Relaxed structures from a DFT study of SiH2I adsorbed on Si-terminated Mo3Si(110)

They can include metastable forms and reference structures, such as a clean host or a free molecule. Learned potentials proposed many of the starting structures, and made any amorphous part.

A slab (H2IMo48Si25), relaxed in rev-vdW-DF2 with the first 32 atoms held:
76
Lattice="11.9807 0 0 -3.9936 11.2955 0 0 0 22.5" pbc="T T F"
Si 5.99 0 6
Si 9.984 1.412 6
Si 1.997 2.824 6
Si 5.99 4.236 6
Si -1.997 5.648 6
Si 1.997 7.06 6
Si 5.99 8.472 6
Si -1.997 9.884 6
Mo 0.499 0.706 6.865
Mo 3.494 0.706 6.865
Mo -0.499 3.53 6.865
Mo 8.486 3.53 6.865
Mo 4.493 6.354 6.865
Mo 7.488 6.354 6.865
Mo 0.499 9.178 6.865
Mo 3.494 9.178 6.865
Mo 7.987 0.706 7.729
Mo 5.99 2.118 7.729
Mo 3.994 3.53 7.729
Mo 1.997 4.942 7.729
Mo 0 6.354 7.729
Mo -1.997 7.766 7.729
Mo 7.987 9.178 7.729
Mo 5.99 10.589 7.729
Mo 1.498 2.118 8.594
Mo 10.483 2.118 8.594
Mo 6.489 4.942 8.594
Mo 9.485 4.942 8.594
Mo 2.496 7.766 8.594
Mo 5.491 7.766 8.594
Mo -1.498 10.589 8.594
Mo 1.498 10.589 8.594
Si -0.001 0.017 9.439
Si 4.001 1.409 9.448
Si 7.997 2.833 9.429
Si -0.001 4.229 9.43
Si 4.011 5.657 9.445
Si 7.973 7.05 9.438
Si 0.006 8.476 9.42
Si 3.986 9.891 9.44
Mo 6.543 0.795 10.319
Mo 5.46 3.432 10.327
Mo 2.584 3.6 10.322
Mo 1.441 6.266 10.318
Mo -1.438 6.442 10.316
Mo -2.566 9.094 10.316
Mo 6.524 9.275 10.318
Mo 9.411 0.647 10.361
Mo 0.036 2.144 11.139
Mo 9.996 3.553 11.138
Mo -0.017 10.569 11.12
Mo 2.002 0.702 11.15
Mo 7.994 4.955 11.165
Mo 5.997 6.362 11.164
Mo 3.997 7.768 11.168
Mo 1.987 9.164 11.151
Mo 0.461 4.883 12.111
Mo 3.562 5.013 12.11
Mo 8.432 7.709 12.115
Mo -0.454 7.828 12.104
Mo 7.557 10.654 12.083
Mo 4.384 1.965 12.168
Mo 7.585 2.246 12.173
Mo 4.355 10.485 12.183
Si 10.085 1.428 12.706
Si 2.051 2.904 12.694
Si 5.928 4.16 12.695
Si -1.948 5.718 12.688
Si 1.956 6.986 12.687
Si 6.031 8.553 12.707
Si -2.034 9.819 12.689
Si 1.976 11.288 12.679
H 7.473 2.116 14.012
Si 8.382 0.699 14.14
I 4.656 0.965 14.911
H 8.542 0.799 15.622

A slab (H2IMo48Si25), relaxed in rev-vdW-DF2 with the first 32 atoms held:
76
Lattice="11.9807 0 0 -3.9936 11.2955 0 0 0 22.5" pbc="T T F"
Si 5.99 0 6
Si 9.984 1.412 6
Si 1.997 2.824 6
Si 5.99 4.236 6
Si -1.997 5.648 6
Si 1.997 7.06 6
Si 5.99 8.472 6
Si -1.997 9.884 6
Mo 0.499 0.706 6.865
Mo 3.494 0.706 6.865
Mo -0.499 3.53 6.865
Mo 8.486 3.53 6.865
Mo 4.493 6.354 6.865
Mo 7.488 6.354 6.865
Mo 0.499 9.178 6.865
Mo 3.494 9.178 6.865
Mo 7.987 0.706 7.729
Mo 5.99 2.118 7.729
Mo 3.994 3.53 7.729
Mo 1.997 4.942 7.729
Mo 0 6.354 7.729
Mo -1.997 7.766 7.729
Mo 7.987 9.178 7.729
Mo 5.99 10.589 7.729
Mo 1.498 2.118 8.594
Mo 10.483 2.118 8.594
Mo 6.489 4.942 8.594
Mo 9.485 4.942 8.594
Mo 2.496 7.766 8.594
Mo 5.491 7.766 8.594
Mo -1.498 10.589 8.594
Mo 1.498 10.589 8.594
Si 0 0.014 9.438
Si 3.984 1.398 9.44
Si 7.993 2.831 9.448
Si -0.011 4.223 9.433
Si 4.009 5.653 9.441
Si 7.976 7.048 9.431
Si 0 8.47 9.443
Si 3.985 9.871 9.441
Mo 9.398 0.646 10.324
Mo 6.541 0.774 10.288
Mo 5.465 3.423 10.323
Mo 2.554 3.612 10.31
Mo 1.45 6.264 10.313
Mo -2.561 9.101 10.309
Mo 6.546 9.263 10.313
Mo -1.451 6.418 10.358
Mo -0.002 2.117 11.145
Mo 9.988 3.521 11.142
Mo 7.977 4.954 11.13
Mo 1.992 0.702 11.161
Mo 5.987 6.363 11.158
Mo 3.991 7.766 11.163
Mo 1.99 9.171 11.164
Mo -0.003 10.583 11.163
Mo 4.438 2.038 12.08
Mo 0.467 4.886 12.092
Mo 3.529 5 12.11
Mo 8.447 7.72 12.09
Mo -0.436 7.852 12.089
Mo 4.454 10.533 12.09
Mo 7.531 10.649 12.104
Mo 7.598 2.267 12.238
Si 6.06 0.094 12.665
Si 9.984 1.328 12.735
Si 2.035 2.883 12.681
Si 5.909 4.186 12.686
Si 1.954 6.992 12.695
Si 6.038 8.537 12.686
Si -2.045 9.821 12.69
Si -1.953 5.72 12.769
Si 8.705 3.882 13.768
H 7.627 2.31 14.004
H 7.978 4.659 14.825
I 10.48 2.733 15.374

A slab (H2IMo48Si25), relaxed in rev-vdW-DF2 with the first 32 atoms held:
76
Lattice="11.9807 0 0 -3.9936 11.2955 0 0 0 22.5" pbc="T T F"
Si 5.99 0 6
Si 9.984 1.412 6
Si 1.997 2.824 6
Si 5.99 4.236 6
Si -1.997 5.648 6
Si 1.997 7.06 6
Si 5.99 8.472 6
Si -1.997 9.884 6
Mo 0.499 0.706 6.865
Mo 3.494 0.706 6.865
Mo -0.499 3.53 6.865
Mo 8.486 3.53 6.865
Mo 4.493 6.354 6.865
Mo 7.488 6.354 6.865
Mo 0.499 9.178 6.865
Mo 3.494 9.178 6.865
Mo 7.987 0.706 7.729
Mo 5.99 2.118 7.729
Mo 3.994 3.53 7.729
Mo 1.997 4.942 7.729
Mo 0 6.354 7.729
Mo -1.997 7.766 7.729
Mo 7.987 9.178 7.729
Mo 5.99 10.589 7.729
Mo 1.498 2.118 8.594
Mo 10.483 2.118 8.594
Mo 6.489 4.942 8.594
Mo 9.485 4.942 8.594
Mo 2.496 7.766 8.594
Mo 5.491 7.766 8.594
Mo -1.498 10.589 8.594
Mo 1.498 10.589 8.594
Si 0.004 0.009 9.437
Si 3.994 1.398 9.441
Si 7.992 2.829 9.445
Si -0.01 4.225 9.432
Si 4.009 5.658 9.44
Si 7.971 7.05 9.442
Si 0.008 8.482 9.432
Si 3.984 9.877 9.439
Mo 9.409 0.639 10.3
Mo 6.569 0.779 10.321
Mo 5.46 3.431 10.322
Mo 2.563 3.616 10.313
Mo 1.436 6.265 10.316
Mo -1.442 6.438 10.317
Mo -2.562 9.089 10.316
Mo 6.519 9.272 10.322
Mo 0.007 2.128 11.146
Mo -0.006 10.578 11.15
Mo 1.999 0.705 11.153
Mo 9.981 3.531 11.161
Mo 7.989 4.947 11.17
Mo 5.99 6.359 11.168
Mo 3.987 7.758 11.164
Mo 1.994 9.168 11.156
Mo 4.441 2.028 12.089
Mo 0.452 4.875 12.1
Mo 3.535 4.994 12.114
Mo 8.432 7.713 12.116
Mo -0.457 7.827 12.104
Mo 7.554 10.673 12.075
Mo 7.581 2.235 12.21
Mo 4.398 10.482 12.218
Si 9.97 1.32 12.644
Si 6.018 0.059 12.671
Si 2.046 2.884 12.682
Si 5.929 4.173 12.689
Si -1.956 5.713 12.69
Si 1.95 6.993 12.689
Si 6.028 8.556 12.713
Si -2.04 9.82 12.687
Si 4.412 10.783 14.723
I 7.831 2.07 15.136
H 3.332 10.211 15.606
H 5.655 10.736 15.566

A slab (H2IMo48Si25), relaxed in rev-vdW-DF2 with the first 32 atoms held:
76
Lattice="11.9807 0 0 -3.9936 11.2955 0 0 0 22.5" pbc="T T F"
Si 5.99 0 6
Si 9.984 1.412 6
Si 1.997 2.824 6
Si 5.99 4.236 6
Si -1.997 5.648 6
Si 1.997 7.06 6
Si 5.99 8.472 6
Si -1.997 9.884 6
Mo 0.499 0.706 6.865
Mo 3.494 0.706 6.865
Mo -0.499 3.53 6.865
Mo 8.486 3.53 6.865
Mo 4.493 6.354 6.865
Mo 7.488 6.354 6.865
Mo 0.499 9.178 6.865
Mo 3.494 9.178 6.865
Mo 7.987 0.706 7.729
Mo 5.99 2.118 7.729
Mo 3.994 3.53 7.729
Mo 1.997 4.942 7.729
Mo 0 6.354 7.729
Mo -1.997 7.766 7.729
Mo 7.987 9.178 7.729
Mo 5.99 10.589 7.729
Mo 1.498 2.118 8.594
Mo 10.483 2.118 8.594
Mo 6.489 4.942 8.594
Mo 9.485 4.942 8.594
Mo 2.496 7.766 8.594
Mo 5.491 7.766 8.594
Mo -1.498 10.589 8.594
Mo 1.498 10.589 8.594
Si -0.002 0.019 9.441
Si 3.987 1.404 9.432
Si 8 2.831 9.447
Si -0.005 4.233 9.426
Si 4.008 5.66 9.441
Si 7.977 7.048 9.435
Si 0.009 8.479 9.423
Si 3.999 9.893 9.45
Mo 6.551 0.781 10.303
Mo 5.458 3.436 10.322
Mo 2.559 3.62 10.316
Mo 1.443 6.271 10.319
Mo -1.435 6.441 10.318
Mo -2.558 9.088 10.313
Mo 6.532 9.267 10.309
Mo 9.407 0.644 10.377
Mo 2.002 0.707 11.148
Mo 0.036 2.153 11.139
Mo 10 3.559 11.146
Mo -0.01 10.572 11.139
Mo 7.998 4.956 11.163
Mo 5.991 6.358 11.163
Mo 3.995 7.766 11.169
Mo 1.993 9.167 11.154
Mo 4.425 2.033 12.075
Mo 0.458 4.878 12.106
Mo 3.545 5.003 12.112
Mo 8.449 7.707 12.113
Mo -0.448 7.834 12.096
Mo 7.57 10.654 12.062
Mo 7.542 2.222 12.203
Mo 4.367 10.453 12.185
Si 5.984 0.077 12.639
Si 10.095 1.399 12.698
Si 2.054 2.893 12.692
Si 5.938 4.177 12.692
Si -1.947 5.717 12.693
Si 1.955 6.994 12.69
Si 6.062 8.543 12.68
Si -2.037 9.819 12.685
H 7.272 2.255 14.058
Si 8.694 1.554 14.476
I 4.15 10.484 15.227
H 8.941 2.3 15.749

A slab (H2IMo48Si25), relaxed in rev-vdW-DF2 with the first 32 atoms held:
76
Lattice="11.9807 0 0 -3.9936 11.2955 0 0 0 22.5" pbc="T T F"
Si 5.99 0 6
Si 9.984 1.412 6
Si 1.997 2.824 6
Si 5.99 4.236 6
Si -1.997 5.648 6
Si 1.997 7.06 6
Si 5.99 8.472 6
Si -1.997 9.884 6
Mo 0.499 0.706 6.865
Mo 3.494 0.706 6.865
Mo -0.499 3.53 6.865
Mo 8.486 3.53 6.865
Mo 4.493 6.354 6.865
Mo 7.488 6.354 6.865
Mo 0.499 9.178 6.865
Mo 3.494 9.178 6.865
Mo 7.987 0.706 7.729
Mo 5.99 2.118 7.729
Mo 3.994 3.53 7.729
Mo 1.997 4.942 7.729
Mo 0 6.354 7.729
Mo -1.997 7.766 7.729
Mo 7.987 9.178 7.729
Mo 5.99 10.589 7.729
Mo 1.498 2.118 8.594
Mo 10.483 2.118 8.594
Mo 6.489 4.942 8.594
Mo 9.485 4.942 8.594
Mo 2.496 7.766 8.594
Mo 5.491 7.766 8.594
Mo -1.498 10.589 8.594
Mo 1.498 10.589 8.594
Si 0.01 0.003 9.435
Si 3.987 1.397 9.425
Si 7.993 2.834 9.429
Si -0.015 4.232 9.443
Si 3.994 5.662 9.438
Si 7.988 7.055 9.426
Si 3.995 9.867 9.432
Si -0.013 8.474 9.452
Mo 9.421 0.619 10.315
Mo 6.55 0.792 10.315
Mo 5.425 3.442 10.313
Mo 2.558 3.618 10.308
Mo 1.41 6.301 10.318
Mo -2.536 9.09 10.341
Mo 6.561 9.242 10.32
Mo -1.467 6.446 10.369
Mo 2.01 0.726 11.141
Mo 7.973 4.927 11.138
Mo 2.008 9.199 11.127
Mo -0.001 2.111 11.153
Mo 9.966 3.498 11.152
Mo 5.969 6.333 11.155
Mo 3.987 7.764 11.158
Mo 0.005 10.594 11.158
Mo 0.464 4.846 12.047
Mo 4.453 2.054 12.102
Mo 7.53 2.173 12.105
Mo 3.534 4.994 12.117
Mo 4.453 10.525 12.112
Mo 7.546 10.674 12.084
Mo 8.342 7.615 12.178
Mo -0.447 7.945 12.267
Si 6.035 0.053 12.685
Si 9.937 1.333 12.693
Si 2.048 2.885 12.683
Si 5.945 4.164 12.687
Si -1.946 5.587 12.727
Si 2.014 6.976 12.699
Si 6.01 8.538 12.691
Si -2.071 9.896 12.705
H 8.262 7.752 13.988
Si -2.048 7.49 14.123
I 1.112 8.169 14.894
H -2.081 7.545 15.61
